Relaxed structures: P63/mcm Hf5Si3(10-10) on Pm-3m MgPd(110)

1 cell of Hf5Si3(10-10) on 3 of MgPd(110), with [0001] along [1-11]; the film is strained by −0.2% and −1.9% in the plane and +0.9% along its normal. The learned potential PET-MAD placed the film on the substrate, for up to three pairs of terminations. DFT then relaxed up to 6 Å on each side of the interface, with the rest of the substrate held and the rest of the film rigid, and the same atoms of each slab alone.

The interface (20 Hf, 18 Mg, 18 Pd and 12 Si atoms), relaxed in r2SCAN+rVV10:
68
Lattice="3.1422 4.4437 0 -6.2844 4.4437 0 0 0 38.4" pbc="T T F"
Mg -3.143 2.223 6.569
Mg 0 2.223 6.569
Mg -3.143 6.667 6.569
Pd -4.713 4.445 6.798
Pd -1.571 4.445 6.798
Pd 1.571 4.445 6.798
Pd -1.571 2.221 8.859
Mg -3.142 4.442 8.895
Mg 0 4.442 8.895
Pd -4.713 6.665 8.859
Pd -1.571 6.665 8.859
Mg -3.142 8.886 8.895
Mg -3.142 2.222 11.079
Mg 0 2.222 11.079
Pd -4.713 4.444 11.079
Pd -1.571 4.444 11.079
Pd 1.571 4.444 11.079
Mg -3.142 6.666 11.079
Mg 0 0.009 13.278
Pd -1.557 2.237 13.297
Pd 1.571 2.231 13.287
Mg -3.143 4.452 13.299
Mg 0.003 4.455 13.302
Pd -1.583 6.668 13.294
Mg -3.143 2.24 15.463
Mg 0.06 2.259 15.545
Pd -4.749 4.436 15.491
Pd -1.572 4.463 15.504
Pd 1.614 4.497 15.499
Mg -3.197 6.677 15.542
Pd -1.602 2.353 17.683
Mg -3.242 4.472 17.69
Mg 0.101 4.475 17.695
Pd -1.546 6.596 17.68
Mg 0.01 0.053 17.776
Pd 1.597 2.27 18.08
Si -0.342 2.083 19.707
Si -2.764 6.954 19.716
Hf -3.128 2.284 20.091
Hf -1.566 4.513 20.17
Hf 1.554 4.014 20.639
Hf -4.671 5.013 20.645
Hf -0.718 2.272 22.354
Si -3.031 3.857 22.385
Si -0.086 5.159 22.384
Hf -2.398 6.745 22.357
Hf 1.575 3.967 24.104
Hf -4.691 5.051 24.106
Hf -3.129 2.287 24.646
Hf -1.558 4.509 24.629
Si -0.425 2.044 25.045
Si -2.69 6.975 25.046
Si -3.567 4.267 26.544
Si 0.45 4.752 26.542
Hf 0.013 0.065 26.944
Hf 1.583 2.287 26.946
Hf -1.542 2.83 27.471
Hf -1.573 6.188 27.473
Si 0.105 1.666 29.234
Hf -3.876 4.482 29.182
Hf 0.754 4.539 29.181
Si -3.222 7.354 29.233
Hf -1.531 2.822 31.041
Hf -1.59 6.197 31.044
Hf 0.007 0.067 31.498
Hf 1.581 2.289 31.497
Si -3.584 4.277 31.874
Si 0.464 4.744 31.877

The strained slab of P63/mcm Hf5Si3(10-10) alone (20 Hf and 12 Si atoms), relaxed in r2SCAN+rVV10:
32
Lattice="3.1422 4.4437 0 -6.2844 4.4437 0 0 0 25.6" pbc="T T F"
Si -0.444 2.066 6.703
Si -2.669 6.971 6.702
Hf -3.127 2.296 7.09
Hf -1.556 4.519 7.092
Hf 1.582 3.966 7.604
Hf -4.694 5.071 7.603
Si -3.038 3.898 9.348
Si -0.074 5.138 9.348
Hf -0.739 2.275 9.395
Hf -2.374 6.762 9.395
Hf 1.569 3.976 11.113
Hf -4.681 5.061 11.113
Hf -3.127 2.297 11.623
Hf -1.557 4.519 11.621
Si -0.423 2.053 12.053
Si -2.688 6.984 12.053
Si 0.452 4.761 13.55
Si -3.566 4.276 13.552
Hf 0.014 0.074 13.951
Hf 1.585 2.297 13.954
Hf -1.54 2.839 14.478
Hf -1.571 6.198 14.48
Si 0.107 1.676 16.241
Hf -3.874 4.491 16.19
Hf 0.756 4.548 16.189
Si -3.22 7.363 16.24
Hf -1.529 2.832 18.048
Hf -1.588 6.207 18.051
Hf 0.009 0.076 18.506
Hf 1.583 2.298 18.505
Si -3.583 4.287 18.882
Si 0.466 4.753 18.884

The interface (20 Hf, 18 Mg, 18 Pd and 12 Si atoms), relaxed in r2SCAN+rVV10:
68
Lattice="3.1422 4.4437 0 -6.2844 4.4437 0 0 0 38.4" pbc="T T F"
Mg -3.143 2.223 6.602
Mg 0 2.223 6.602
Mg -3.143 6.667 6.602
Pd -4.713 4.445 6.831
Pd -1.571 4.445 6.831
Pd 1.571 4.445 6.831
Pd -1.571 2.221 8.893
Mg -3.142 4.442 8.928
Mg 0 4.442 8.928
Pd -4.713 6.665 8.893
Pd -1.571 6.665 8.893
Mg -3.142 8.886 8.928
Mg -3.142 2.222 11.112
Mg 0 2.222 11.112
Pd -4.713 4.444 11.112
Pd -1.571 4.444 11.112
Pd 1.571 4.444 11.112
Mg -3.142 6.666 11.112
Pd -1.57 2.224 13.329
Mg -3.177 4.436 13.325
Mg 0.001 4.446 13.327
Mg -6.248 4.456 13.326
Pd -4.686 6.685 13.324
Pd -1.597 6.651 13.323
Mg 0.038 2.217 15.52
Pd -1.629 4.449 15.485
Pd 1.632 4.447 15.485
Mg -0.035 6.679 15.52
Pd -4.712 4.449 15.605
Mg -3.14 6.67 15.601
Mg 0.001 4.45 17.525
Pd -1.569 2.228 17.654
Pd -4.724 6.471 17.87
Pd -1.555 6.874 17.872
Mg 2.935 4.42 17.954
Mg -2.931 4.481 17.953
Hf 0.019 2.703 20.01
Hf -0.009 6.198 20.009
Hf -3.137 6.672 20.359
Hf -4.709 4.451 20.478
Si -2.009 4.236 20.891
Si 2.019 4.665 20.891
Si 1.162 1.99 22.371
Si -1.151 6.911 22.37
Hf -1.566 2.229 22.749
Hf 0.005 4.45 22.776
Hf -3.138 4.999 23.352
Hf -3.136 8.345 23.352
Hf 0.81 2.216 25.042
Si -1.458 3.812 25.041
Si 1.468 5.091 25.041
Hf -0.8 6.684 25.041
Hf -3.121 4.995 26.781
Hf -3.154 8.35 26.784
Hf -1.567 2.228 27.311
Hf 0.005 4.45 27.308
Si 1.132 1.988 27.718
Si -1.122 6.913 27.717
Si -2.003 4.206 29.197
Si 2.012 4.695 29.195
Hf -4.71 4.451 29.596
Hf -3.138 6.673 29.6
Hf 0.013 2.775 30.197
Hf -0.006 6.123 30.197
Hf 2.39 4.431 31.777
Hf -2.381 4.476 31.778
Si -4.604 6.043 31.873
Si -1.668 7.31 31.876

The strained slab of P63/mcm Hf5Si3(10-10) alone (20 Hf and 12 Si atoms), relaxed in r2SCAN+rVV10:
32
Lattice="3.1422 4.4437 0 -6.2844 4.4437 0 0 0 25.6" pbc="T T F"
Hf 0.105 2.715 6.899
Hf -0.087 6.187 6.898
Hf -4.704 4.45 7.338
Hf -3.134 6.673 7.337
Si -1.988 4.199 7.608
Si 2.006 4.704 7.608
Si 1.15 1.978 9.243
Si -1.133 6.923 9.243
Hf -1.563 2.229 9.58
Hf 0.009 4.451 9.584
Hf -3.108 4.987 10.147
Hf -3.159 8.357 10.147
Hf 0.814 2.216 11.877
Si -1.454 3.812 11.877
Si 1.472 5.091 11.876
Hf -0.796 6.684 11.876
Hf -3.117 4.995 13.616
Hf -3.15 8.35 13.619
Hf -1.563 2.228 14.147
Hf 0.009 4.45 14.143
Si 1.136 1.988 14.553
Si -1.118 6.913 14.553
Si -1.999 4.206 16.032
Si 2.016 4.695 16.03
Hf -4.706 4.451 16.431
Hf -3.134 6.673 16.435
Hf 0.017 2.775 17.032
Hf -0.002 6.123 17.032
Hf 2.394 4.431 18.612
Hf -2.377 4.476 18.613
Si -4.601 6.043 18.708
Si -1.664 7.31 18.711

The interface (20 Hf, 18 Mg, 18 Pd and 12 Si atoms), relaxed in r2SCAN+rVV10:
68
Lattice="3.1422 4.4437 0 -6.2844 4.4437 0 0 0 38.4" pbc="T T F"
Mg -3.143 2.223 6.617
Mg 0 2.223 6.617
Mg -3.143 6.667 6.617
Pd -4.713 4.445 6.846
Pd -1.571 4.445 6.846
Pd 1.571 4.445 6.846
Pd -1.571 2.221 8.907
Mg -3.142 4.442 8.943
Mg 0 4.442 8.943
Pd -4.713 6.665 8.907
Pd -1.571 6.665 8.907
Mg -3.142 8.886 8.943
Mg -3.142 2.222 11.126
Mg 0 2.222 11.126
Pd -4.713 4.444 11.126
Pd -1.571 4.444 11.126
Pd 1.571 4.444 11.126
Mg -3.142 6.666 11.126
Pd -1.546 2.204 13.328
Pd -4.713 6.658 13.314
Pd -1.595 6.668 13.328
Mg -3.129 4.436 13.36
Mg -0.012 4.436 13.36
Mg -3.141 8.88 13.381
Mg 0.001 6.653 15.46
Mg 0.085 2.222 15.558
Pd -4.693 4.396 15.582
Pd -1.57 4.429 15.599
Pd 1.553 4.465 15.58
Mg -3.225 6.639 15.557
Pd -1.529 2.254 17.537
Pd -1.613 6.593 17.538
Mg -3.143 8.866 17.796
Pd -4.711 6.642 18.041
Mg -3.13 4.275 18.067
Mg -0.011 4.57 18.067
Hf -0.907 2.183 20.089
Si 1.618 3.664 20.073
Si -4.761 5.175 20.073
Hf -2.236 6.656 20.089
Hf -3.141 3.887 21.77
Hf -0.002 4.951 21.77
Hf -3.143 8.863 22.249
Hf -4.714 6.641 22.36
Si -1.146 2.425 22.743
Si -1.997 6.413 22.743
Si 1.142 4.191 24.22
Si -4.285 4.647 24.219
Hf -1.572 4.419 24.635
Hf 0 6.641 24.648
Hf -0.016 1.654 25.165
Hf -3.127 7.183 25.165
Si -1.679 2.837 26.906
Hf -3.948 4.431 26.906
Hf 0.805 4.407 26.907
Si -1.463 6.002 26.906
Hf -0.026 1.658 28.628
Hf -3.121 7.18 28.627
Hf -1.574 4.42 29.209
Hf -0.003 6.641 29.204
Si 1.148 4.163 29.532
Si -4.294 4.677 29.53
Si -1.141 2.448 31.172
Si -2 6.392 31.176
Hf -4.713 6.638 31.441
Hf -3.144 8.864 31.443
Hf -3.234 3.93 31.892
Hf 0.09 4.909 31.893

The strained slab of P63/mcm Hf5Si3(10-10) alone (20 Hf and 12 Si atoms), relaxed in r2SCAN+rVV10:
32
Lattice="3.1422 4.4437 0 -6.2844 4.4437 0 0 0 25.6" pbc="T T F"
Si 1.695 3.772 6.86
Si -4.837 5.059 6.86
Hf -0.78 2.189 6.975
Hf -2.362 6.642 6.975
Hf -3.153 3.868 8.56
Hf 0.011 4.964 8.561
Hf -4.713 6.637 9.138
Hf -3.142 8.859 9.138
Si -1.138 2.442 9.565
Si -2.004 6.389 9.565
Si 1.13 4.174 11.033
Si -4.272 4.657 11.032
Hf -1.571 4.416 11.452
Hf 0 6.638 11.455
Hf -0.015 1.65 11.982
Hf -3.126 7.18 11.982
Si -1.679 2.834 13.723
Hf -3.947 4.428 13.723
Hf 0.806 4.403 13.724
Si -1.462 5.999 13.723
Hf -0.026 1.655 15.445
Hf -3.12 7.177 15.444
Hf -1.573 4.417 16.026
Hf -0.002 6.638 16.022
Si 1.149 4.16 16.35
Si -4.293 4.674 16.348
Si -1.14 2.444 17.989
Si -2 6.389 17.994
Hf -4.712 6.635 18.258
Hf -3.144 8.86 18.261
Hf -3.234 3.927 18.709
Hf 0.09 4.905 18.711
